Relaxed surfaces of TbZr2Ru3 (P4/mmm)

Miller indices refer to the conventional cell with roughly a = 3.3 Å, c = 10.1 Å. A slab's termination, or an adsorbate's site, needn't be the most stable one. Unless it was free, the lattice is the bulk crystal's, which may come from another functional.

A (001) slab (6 Ru, 2 Tb and 4 Zr atoms), relaxed in RPBE:
12
Lattice="4.7046 0 0 0 4.7046 0 0 0 25.5058" pbc="T T F"
Tb 0 0 7.96
Ru 2.352 0 9.608
Ru 0 2.352 9.608
Zr 2.352 2.352 10.956
Zr 0 0 11.206
Ru 2.352 0 12.753
Ru 0 2.352 12.753
Zr 2.352 2.352 14.299
Zr 0 0 14.55
Ru 2.352 0 15.898
Ru 0 2.352 15.898
Tb 2.352 2.352 17.546

A (001) slab with H added as an adsorbate (1 H, 12 Ru, 4 Tb and 8 Zr atoms), relaxed in RPBE with the first 18 atoms held:
25
Lattice="4.7046 4.7046 0 -4.7046 4.7046 0 0 0 25.5058" pbc="T T F"
Tb 0 0 6.71
Tb 0 4.705 6.71
Ru 0 2.352 8.358
Ru -2.352 4.705 8.358
Ru 2.352 4.705 8.358
Ru 0 7.057 8.358
Zr -2.352 2.352 9.706
Zr 2.352 2.352 9.706
Zr 0 0 9.956
Zr 0 4.705 9.956
Ru 0 2.352 11.503
Ru -2.352 4.705 11.503
Ru 2.352 4.705 11.503
Ru 0 7.057 11.503
Zr -2.352 2.352 13.049
Zr 2.352 2.352 13.049
Zr 0 0 13.3
Zr 0 4.705 13.3
Ru -2.352 4.705 14.648
Ru 2.352 4.705 14.648
Ru 0 7.057 14.629
Ru 0 2.353 14.674
Tb -2.32 7.058 16.308
Tb 2.32 7.058 16.308
H 0 2.356 16.404

A (001) slab with H added as an adsorbate (1 H, 12 Ru, 4 Tb and 8 Zr atoms), relaxed in RPBE with the first 18 atoms held:
25
Lattice="4.7046 4.7046 0 -4.7046 4.7046 0 0 0 25.5058" pbc="T T F"
Tb 0 0 6.71
Tb 0 4.705 6.71
Ru 0 2.352 8.358
Ru -2.352 4.705 8.358
Ru 2.352 4.705 8.358
Ru 0 7.057 8.358
Zr -2.352 2.352 9.706
Zr 2.352 2.352 9.706
Zr 0 0 9.956
Zr 0 4.705 9.956
Ru 0 2.352 11.503
Ru -2.352 4.705 11.503
Ru 2.352 4.705 11.503
Ru 0 7.057 11.503
Zr -2.352 2.352 13.049
Zr 2.352 2.352 13.049
Zr 0 0 13.3
Zr 0 4.705 13.3
Ru -2.343 4.701 14.649
Ru 0.004 7.047 14.649
Ru 0.037 2.331 14.717
Ru 2.374 4.668 14.717
H -0.874 0.874 15.39
Tb -2.429 2.429 16.345
Tb -2.3 7.005 16.337

A (001) slab with OH added as an adsorbate (1 H, 1 O, 12 Ru, 4 Tb and 8 Zr atoms), relaxed in RPBE with the first 18 atoms held:
26
Lattice="4.7046 4.7046 0 -4.7046 4.7046 0 0 0 25.5058" pbc="T T F"
Tb 0 0 6.71
Tb 0 4.705 6.71
Ru 0 2.352 8.358
Ru -2.352 4.705 8.358
Ru 2.352 4.705 8.358
Ru 0 7.057 8.358
Zr -2.352 2.352 9.706
Zr 2.352 2.352 9.706
Zr 0 0 9.956
Zr 0 4.705 9.956
Ru 0 2.352 11.503
Ru -2.352 4.705 11.503
Ru 2.352 4.705 11.503
Ru 0 7.057 11.503
Zr -2.352 2.352 13.049
Zr 2.352 2.352 13.049
Zr 0 0 13.3
Zr 0 4.705 13.3
Ru 0 2.381 14.598
Ru -2.355 4.692 14.64
Ru 2.355 4.692 14.64
Ru 0 7.049 14.622
Tb -2.295 2.312 16.344
Tb 2.295 2.312 16.344
O 0 2.702 16.922
H 0 3.686 16.881

A (001) slab with OH added as an adsorbate (1 H, 1 O, 12 Ru, 4 Tb and 8 Zr atoms), relaxed in RPBE with the first 18 atoms held:
26
Lattice="4.7046 4.7046 0 -4.7046 4.7046 0 0 0 25.5058" pbc="T T F"
Tb 0 0 6.71
Tb 0 4.705 6.71
Ru 0 2.352 8.358
Ru -2.352 4.705 8.358
Ru 2.352 4.705 8.358
Ru 0 7.057 8.358
Zr -2.352 2.352 9.706
Zr 2.352 2.352 9.706
Zr 0 0 9.956
Zr 0 4.705 9.956
Ru 0 2.352 11.503
Ru -2.352 4.705 11.503
Ru 2.352 4.705 11.503
Ru 0 7.057 11.503
Zr -2.352 2.352 13.049
Zr 2.352 2.352 13.049
Zr 0 0 13.3
Zr 0 4.705 13.3
Ru 0 2.352 14.532
Ru -2.352 4.705 14.629
Ru 2.352 4.704 14.629
Ru 0.001 7.057 14.6
Tb -1.883 2.352 16.429
Tb 1.89 2.352 16.429
O 0.004 2.352 17.851
H 0.003 2.352 18.822

A (001) slab with OH added as an adsorbate (1 H, 1 O, 12 Ru, 4 Tb and 8 Zr atoms), relaxed in RPBE with the first 18 atoms held:
26
Lattice="4.7046 4.7046 0 -4.7046 4.7046 0 0 0 25.5058" pbc="T T F"
Tb 0 0 6.71
Tb 0 4.705 6.71
Ru 0 2.352 8.358
Ru -2.352 4.705 8.358
Ru 2.352 4.705 8.358
Ru 0 7.057 8.358
Zr -2.352 2.352 9.706
Zr 2.352 2.352 9.706
Zr 0 0 9.956
Zr 0 4.705 9.956
Ru 0 2.352 11.503
Ru -2.352 4.705 11.503
Ru 2.352 4.705 11.503
Ru 0 7.057 11.503
Zr -2.352 2.352 13.049
Zr 2.352 2.352 13.049
Zr 0 0 13.3
Zr 0 4.705 13.3
Ru -0.043 2.352 14.613
Ru -2.352 4.661 14.613
Ru 2.352 4.747 14.613
Ru 0.043 7.057 14.613
Tb -2.35 2.351 16.285
Tb 2.355 2.355 16.456
O 2.35 2.363 18.539
H 2.363 2.373 19.502

A (001) slab (12 Ru, 4 Tb and 8 Zr atoms), relaxed in r2SCAN:
24
Lattice="4.6532 0 0 0 4.6532 0 0 0 35.3991" pbc="T T F"
Tb 0 0 7.954
Ru 2.327 0 9.596
Ru 0 2.327 9.596
Zr 2.327 2.327 10.94
Zr 0 0 11.136
Ru 2.327 0 12.73
Ru 0 2.327 12.73
Zr 2.327 2.327 14.303
Zr 0 0 14.375
Ru 2.327 0 15.879
Ru 0 2.327 15.879
Tb 0 0 17.728
Tb 2.327 2.327 17.671
Ru 2.327 0 19.52
Ru 0 2.327 19.52
Zr 2.327 2.327 21.024
Zr 0 0 21.096
Ru 2.327 0 22.67
Ru 0 2.327 22.67
Zr 2.327 2.327 24.263
Zr 0 0 24.459
Ru 2.327 0 25.803
Ru 0 2.327 25.803
Tb 2.327 2.327 27.445

A (001) slab (6 Ru, 2 Tb and 4 Zr atoms), relaxed in r2SCAN with the first 6 atoms held:
12
Lattice="3.2903 0 0 0 3.2903 0 0 0 33.5616" pbc="T T F"
Ru 1.645 1.645 12.695
Zr 0 0 14.339
Ru 1.645 1.645 15.862
Tb 0 0 17.7
Ru 1.645 1.645 19.537
Zr 0 0 21.06
Tb 0 0 7.766
Ru 1.645 1.645 9.448
Zr 0 0 11.071
Ru 1.645 1.645 22.641
Zr 0 0 24.357
Ru 1.645 1.645 25.633

A (110) slab (15 Ru, 5 Tb and 10 Zr atoms), relaxed in r2SCAN:
30
Lattice="4.6532 0 0 0 10.0095 0 0 0 24.6865" pbc="T T F"
Tb 0 0 7.421
Ru 2.327 1.877 7.838
Zr 0 3.378 7.783
Zr 0 6.631 7.783
Ru 2.327 8.133 7.838
Ru 2.327 5.005 7.944
Tb 2.327 0 9.934
Ru 0 1.806 9.987
Zr 2.327 3.346 10.042
Ru 0 5.005 10.045
Zr 2.327 6.663 10.042
Ru 0 8.204 9.987
Tb 0 0 12.343
Ru 2.327 1.804 12.343
Zr 0 3.348 12.343
Ru 2.327 5.005 12.343
Zr 0 6.662 12.343
Ru 2.327 8.205 12.343
Zr 2.327 3.346 14.645
Ru 0 5.005 14.642
Zr 2.327 6.663 14.645
Ru 0 1.806 14.699
Ru 0 8.204 14.699
Tb 2.327 0 14.753
Ru 2.327 5.005 16.743
Ru 2.327 1.877 16.849
Ru 2.327 8.133 16.849
Zr 0 3.378 16.903
Zr 0 6.631 16.903
Tb 0 0 17.265

A (103) slab (15 Ru, 5 Tb and 10 Zr atoms), relaxed in r2SCAN:
30
Lattice="3.2903 0 0 0 14.058 0 0 0 24.9888" pbc="T T F"
Tb 0 7.285 7.73
Zr 0 2.344 7.809
Ru 1.645 4.351 7.791
Zr 0 11.854 7.885
Ru 1.645 9.685 8.076
Ru 1.645 14.007 8.074
Tb 0 4.82 10.046
Ru 1.645 2.35 10.074
Zr 0 0.098 10.2
Ru 1.645 7.302 10.162
Zr 0 9.554 10.194
Ru 1.645 11.843 10.242
Zr 0 7.196 12.438
Ru 1.645 0.036 12.463
Tb 0 2.506 12.494
Ru 1.645 4.976 12.526
Ru 1.645 9.535 12.494
Zr 0 11.875 12.551
Ru 1.645 7.227 14.747
Zr 0 4.915 14.789
Zr 0 9.516 14.795
Ru 1.645 11.769 14.827
Tb 0 0.193 14.943
Ru 1.645 2.663 14.915
Ru 1.645 5.063 16.915
Ru 1.645 9.385 16.913
Zr 0 7.217 17.104
Ru 1.645 0.662 17.197
Zr 0 2.668 17.179
Tb 0 11.786 17.259

A (102) slab (30 Ru, 10 Tb and 20 Zr atoms), relaxed in r2SCAN:
60
Lattice="6.5807 0 0 0 11.979 0 0 0 29.1269" pbc="T T F"
Ru 1.645 2.979 8.057
Zr 0.051 0.926 8.313
Zr 3.239 0.926 8.313
Tb 0.004 8.392 8.938
Tb 3.286 8.392 8.938
Ru 1.645 10.877 8.87
Ru 4.935 10.877 8.873
Ru 1.645 6.023 9.563
Ru 4.935 6.053 9.632
Zr 0.006 3.835 9.921
Zr 3.284 3.835 9.921
Ru 4.935 1.503 10.443
Ru 1.645 1.458 10.512
Zr 3.295 11.132 10.974
Zr 6.576 11.132 10.974
Ru 1.645 8.959 11.414
Ru 4.935 8.954 11.428
Tb 0.002 6.588 11.808
Tb 3.289 6.588 11.808
Ru 1.645 4.135 12.153
Ru 4.935 4.139 12.176
Zr 3.293 1.966 12.685
Zr 6.578 1.966 12.685
Ru 1.645 11.629 13.213
Ru 4.935 11.63 13.21
Zr 0 9.345 13.686
Zr 3.291 9.345 13.686
Ru 1.645 7.189 14.22
Ru 4.935 7.185 14.228
Tb 0 4.749 14.563
Tb 3.29 4.749 14.563
Ru 1.645 2.312 14.899
Ru 4.935 2.309 14.906
Zr 0 0.152 15.441
Zr 3.29 0.152 15.441
Ru 1.645 9.846 15.917
Ru 4.935 9.848 15.914
Zr 0.002 7.531 16.441
Zr 3.288 7.531 16.441
Ru 1.645 5.359 16.951
Ru 4.935 5.363 16.974
Tb 3.292 2.91 17.319
Tb 6.579 2.91 17.319
Ru 1.645 0.544 17.699
Ru 4.935 0.539 17.713
Zr 0.005 10.345 18.153
Zr 3.286 10.345 18.153
Ru 4.935 8.04 18.614
Ru 1.645 7.994 18.684
Zr 3.296 5.662 19.206
Zr 6.575 5.662 19.206
Ru 1.645 3.445 19.495
Ru 4.935 3.474 19.564
Tb 3.295 1.106 20.189
Tb 6.576 1.106 20.189
Ru 1.645 10.6 20.254
Ru 4.935 10.599 20.256
Zr 3.342 8.571 20.813
Zr 6.529 8.571 20.813
Ru 4.935 6.519 21.07
